Relaxed structures: I4/mcm Ta5Ge3(110) on Fd-3m C(110)

1 cell of Ta5Ge3(110) on 4 of C(110), with [001] along [1-10]; the film is strained by −0.1% and −2.1% in the plane and +0.9% along its normal. The learned potential PET-MAD placed the film on the substrate, for up to three pairs of terminations. DFT then relaxed up to 6 Å on each side of the interface, with the rest of the substrate held and the rest of the film rigid, and the same atoms of each slab alone.

The strained slab of I4/mcm Ta5Ge3(110) alone (12 Ge and 20 Ta atoms), relaxed in r2SCAN+rVV10:
32
Lattice="-5.0329 0 0 -2.5165 -7.1176 0 0 0 26.88" pbc="T T F"
Ge -2.519 -2.148 6.734
Ta -5.044 -3.592 6.894
Ta -5.027 -0.704 6.894
Ta -5.014 -6.728 7.853
Ta -2.54 -4.685 7.853
Ge -2.508 -6.904 9.317
Ge -5.046 -4.508 9.317
Ta -3.773 -2.154 9.277
Ta -1.265 -2.141 9.277
Ta -5.027 -6.765 10.725
Ta -2.527 -4.648 10.725
Ge -2.519 -2.147 11.676
Ta -5.025 -3.594 11.835
Ta -5.046 -0.702 11.835
Ge -6.294 -5.707 12.878
Ge -3.778 -5.707 12.88
Ta -2.518 -3.576 13.943
Ta -2.519 -0.72 13.945
Ge -5.035 -2.147 14.085
Ta -2.518 -6.753 15.014
Ta -5.035 -4.659 15.013
Ge -5.037 -6.893 16.468
Ge -2.521 -4.519 16.469
Ta -3.783 -2.148 16.475
Ta -1.254 -2.149 16.478
Ta -2.511 -6.77 17.884
Ta -5.031 -4.647 17.883
Ge -5.025 -2.149 18.94
Ta -2.512 -3.59 18.958
Ta -2.509 -0.707 18.957
Ge -6.287 -5.707 20.099
Ge -3.77 -5.706 20.097

The interface (88 C, 12 Ge, 8 H and 20 Ta atoms), relaxed in r2SCAN+rVV10:
128
Lattice="-5.0329 0 0 -2.5165 -7.1176 0 0 0 43.2" pbc="T T F"
H -5.034 -5.921 7.265
H -2.518 -5.921 7.265
H -6.292 -3.867 7.265
H -3.775 -3.867 7.265
H -5.034 -2.362 7.265
H -2.518 -2.362 7.265
H -3.775 -0.309 7.265
H -1.259 -0.309 7.265
C -5.033 -5.32 8.176
C -2.517 -5.32 8.176
C -6.291 -4.468 8.176
C -3.775 -4.468 8.176
C -5.033 -1.761 8.176
C -2.517 -1.761 8.176
C -3.775 -0.909 8.176
C -1.258 -0.909 8.176
C -6.292 -7.115 9.405
C -3.775 -7.115 9.405
C -5.033 -6.232 9.405
C -2.517 -6.232 9.405
C -3.775 -3.556 9.405
C -1.259 -3.556 9.405
C -5.033 -2.673 9.405
C -2.517 -2.673 9.405
C -5.033 -5.339 10.661
C -2.516 -5.339 10.661
C -6.292 -4.449 10.66
C -3.775 -4.449 10.66
C -5.033 -1.78 10.661
C -2.516 -1.78 10.661
C -3.775 -0.89 10.66
C -1.259 -0.89 10.66
C -5.033 -6.228 11.915
C -2.517 -6.228 11.915
C -3.775 -3.559 11.915
C -1.258 -3.559 11.915
C -5.033 -2.669 11.915
C -2.517 -2.669 11.915
C -3.775 0 11.915
C -1.258 0 11.915
C -5.033 -5.338 13.173
C -2.517 -5.338 13.173
C -6.291 -4.449 13.173
C -3.775 -4.449 13.173
C -5.033 -1.779 13.173
C -2.517 -1.779 13.173
C -3.775 -0.89 13.173
C -1.258 -0.89 13.173
C -5.033 -6.228 14.431
C -2.517 -6.228 14.431
C -3.775 -3.559 14.431
C -1.258 -3.559 14.431
C -5.033 -2.669 14.431
C -2.517 -2.669 14.431
C -3.775 0 14.431
C -1.258 0 14.431
C -5.033 -5.338 15.69
C -2.517 -5.338 15.69
C -6.291 -4.449 15.69
C -3.775 -4.449 15.69
C -5.033 -1.779 15.69
C -2.517 -1.779 15.69
C -3.775 -0.89 15.69
C -1.258 -0.89 15.69
C -5.033 -6.228 16.948
C -2.517 -6.228 16.948
C -3.775 -3.559 16.948
C -1.258 -3.559 16.948
C -5.033 -2.669 16.948
C -2.517 -2.669 16.948
C -3.775 0 16.948
C -1.258 0 16.948
C -5.028 -5.337 18.216
C -2.522 -5.335 18.196
C -6.296 -4.454 18.217
C -3.77 -4.446 18.206
C -5.035 -1.787 18.199
C -2.515 -1.776 18.217
C -3.774 -0.89 18.198
C -1.259 -0.898 18.209
C -6.293 -7.094 19.431
C -2.524 -6.228 19.442
C -3.772 -7.117 19.482
C -5.024 -6.239 19.497
C -1.269 -3.557 19.496
C -3.767 -3.542 19.471
C -5.036 -2.703 19.457
C -2.517 -2.661 19.5
C -3.808 -0.925 20.624
C -5.013 -5.299 20.716
C -2.523 -5.314 20.669
C -6.289 -4.493 20.735
C -3.779 -4.436 20.695
C -5.016 -1.817 20.651
C -1.232 -0.957 20.715
C -2.535 -1.708 20.758
Ge -7.225 -6.933 21.975
Ta -3.837 -2.425 22.539
Ta -4.016 -5.266 22.743
Ge -1.342 -3.728 22.711
Ta -1.343 -1.185 23.718
Ta -6.292 -6.226 24.117
Ta -5.103 -3.762 25.224
Ta -2.575 -3.769 25.226
Ge -3.846 -1.445 25.193
Ge -3.787 -6.13 25.282
Ta -1.325 -1.245 26.67
Ta -6.365 -6.281 26.76
Ge -1.331 -3.756 27.651
Ta -3.846 -5.184 27.792
Ta -3.849 -2.329 27.79
Ge -2.59 -0.198 28.856
Ge -0.073 -0.198 28.857
Ta -6.363 -5.185 29.921
Ta -1.331 -2.329 29.923
Ge -3.847 -3.756 30.062
Ta -3.846 -6.262 31.002
Ta -3.848 -1.25 31.003
Ge -6.341 -6.127 32.422
Ge -1.356 -1.385 32.422
Ta -2.592 -3.767 32.464
Ta -5.101 -3.747 32.468
Ta -3.769 -6.279 33.868
Ta -3.914 -1.234 33.872
Ta -6.356 -5.215 34.892
Ge -3.838 -3.758 34.932
Ta -1.33 -2.301 34.887
Ge -2.589 -0.201 35.952

The strained slab of I4/mcm Ta5Ge3(110) alone (12 Ge and 20 Ta atoms), relaxed in r2SCAN+rVV10:
32
Lattice="-5.0329 0 0 -2.5165 -7.1176 0 0 0 28" pbc="T T F"
Ge -5.083 -0.149 6.889
Ta -3.812 -5.188 7.946
Ge -6.341 -3.707 7.874
Ta -3.836 -2.226 7.946
Ta -6.27 -6.232 8.963
Ta -1.379 -1.183 8.962
Ge -3.788 -6.077 10.413
Ta -5.086 -3.719 10.406
Ta -2.564 -3.696 10.405
Ge -3.861 -1.338 10.413
Ta -6.348 -6.22 11.859
Ta -1.301 -1.196 11.859
Ge -6.341 -3.707 12.794
Ta -3.823 -5.136 12.935
Ta -3.826 -2.281 12.933
Ge -5.083 -0.149 14
Ge -2.567 -0.149 13.999
Ta -6.341 -5.136 15.064
Ta -1.308 -2.28 15.066
Ge -3.824 -3.707 15.205
Ta -3.823 -6.213 16.145
Ta -3.826 -1.201 16.146
Ge -6.319 -6.078 17.566
Ta -5.078 -3.698 17.611
Ta -2.569 -3.719 17.607
Ge -1.333 -1.336 17.565
Ta -3.746 -6.23 19.012
Ta -3.891 -1.186 19.015
Ta -6.333 -5.166 20.035
Ta -1.307 -2.252 20.03
Ge -3.816 -3.709 20.076
Ge -2.567 -0.152 21.095
